Relaxed structures from a DFT study of a free-standing (101) film of 6 cation layers cut from rutile (P42/mnm) TiO2; at -2% biaxial strain, bare

They can include metastable forms, forms that only their symmetry keeps from distorting, and reference structures, such as a clean host or a free molecule. Many lattices were held, and may come from another functional. Learned potentials proposed many of the starting structures, and made any amorphous part.

A bulk crystal (TiO2), relaxed in r2SCAN+rVV10 with the lattice of the film's plane held:
{"group": "P2_1/c", "cell": {"a": 2.965, "b": 4.492, "c": 5.342, "beta": 121.83}, "sites": [["O", "4e", 0.3116, 0.6995, 0.3069], ["Ti", "2a", 0, 0, 0]]}

A film (24 O and 12 Ti atoms), relaxed in r2SCAN+rVV10:
36
Lattice="4.4922 0 0 0 5.3424 0 0 0 28.1" pbc="T T F"
O 3.584 0.9 7.016
O 3.134 3.572 7.011
Ti 4.255 2.378 7.84
Ti 2.461 5.047 7.842
O 1.36 1.305 8.497
O 0.864 3.976 8.499
O 3.584 2.491 9.539
O 3.129 5.161 9.541
Ti 2.108 1.39 10.224
Ti 0.114 4.06 10.225
O 0.869 0.216 11.061
O 1.351 2.886 11.064
O 3.112 1.371 11.996
O 3.603 4.041 12
Ti 4.396 0.203 12.823
Ti 2.318 2.872 12.824
O 0.882 1.753 13.562
O 1.341 4.425 13.56
O 3.585 0.292 14.538
O 3.125 2.962 14.539
Ti 0.071 1.843 15.278
Ti 2.149 4.516 15.276
O 1.354 0.674 16.103
O 0.863 3.347 16.1
O 3.597 1.83 17.039
O 3.115 4.502 17.037
Ti 2.357 0.656 17.876
Ti 4.352 3.328 17.875
O 1.338 2.228 18.559
O 0.882 4.898 18.561
O 3.106 0.74 19.603
O 3.602 3.412 19.601
Ti 2.005 2.341 20.259
Ti 0.211 5.01 20.26
O 0.882 1.145 21.084
O 1.333 3.816 21.089

A film (24 O and 12 Ti atoms), relaxed in r2SCAN+rVV10:
36
Lattice="4.4922 0 0 0 5.3424 0 0 0 28.2" pbc="T T F"
O 3.343 0.037 7.015
O 3.352 2.708 7.016
Ti 3.976 1.375 8.061
Ti 2.721 4.047 8.062
O 1.228 1.423 8.666
O 0.977 4.094 8.667
O 3.326 0.049 9.523
O 3.372 2.72 9.523
Ti 2.067 1.332 10.313
Ti 0.137 4.002 10.314
O 0.938 0.17 11.192
O 1.267 2.84 11.193
O 3.163 1.432 12.053
O 3.536 4.103 12.056
Ti 4.381 0.209 12.91
Ti 2.315 2.878 12.912
O 0.902 1.739 13.667
O 1.305 4.411 13.666
O 3.558 0.313 14.614
O 3.136 2.983 14.615
Ti 0.068 1.845 15.367
Ti 2.135 4.518 15.365
O 1.337 0.669 16.201
O 0.864 3.341 16.197
O 3.581 1.836 17.126
O 3.114 4.509 17.124
Ti 2.351 0.656 17.969
Ti 4.342 3.328 17.967
O 1.325 2.224 18.655
O 0.878 4.894 18.657
O 3.1 0.743 19.694
O 3.591 3.414 19.692
Ti 1.995 2.34 20.352
Ti 0.204 5.01 20.353
O 0.877 1.143 21.18
O 1.322 3.814 21.185

A film (24 O and 12 Ti atoms), relaxed in r2SCAN+rVV10:
36
Lattice="4.4922 0 0 0 5.3424 0 0 0 28.2" pbc="T T F"
O 3.362 0.063 6.976
O 3.373 2.734 6.976
Ti 3.994 1.401 8.022
Ti 2.741 4.072 8.023
O 1.247 1.443 8.628
O 0.996 4.114 8.629
O 3.346 0.073 9.484
O 3.39 2.744 9.484
Ti 2.085 1.354 10.274
Ti 0.157 4.024 10.275
O 0.961 0.188 11.156
O 1.282 2.859 11.157
O 3.189 1.458 12.01
O 3.548 4.128 12.012
Ti 4.394 0.228 12.872
Ti 2.339 2.898 12.875
O 0.936 1.744 13.639
O 1.309 4.416 13.638
O 3.553 0.348 14.561
O 3.18 3.018 14.562
Ti 0.094 1.863 15.328
Ti 2.149 4.536 15.325
O 1.299 0.633 16.19
O 0.941 3.305 16.188
O 3.527 1.904 17.044
O 3.206 4.576 17.043
Ti 2.403 0.738 17.926
Ti 4.331 3.41 17.925
O 1.143 2.02 18.716
O 1.099 4.691 18.716
O 3.242 0.648 19.572
O 3.492 3.319 19.572
Ti 0.494 0.693 20.178
Ti 1.748 3.364 20.177
O 1.126 2.031 21.224
O 1.116 4.702 21.224
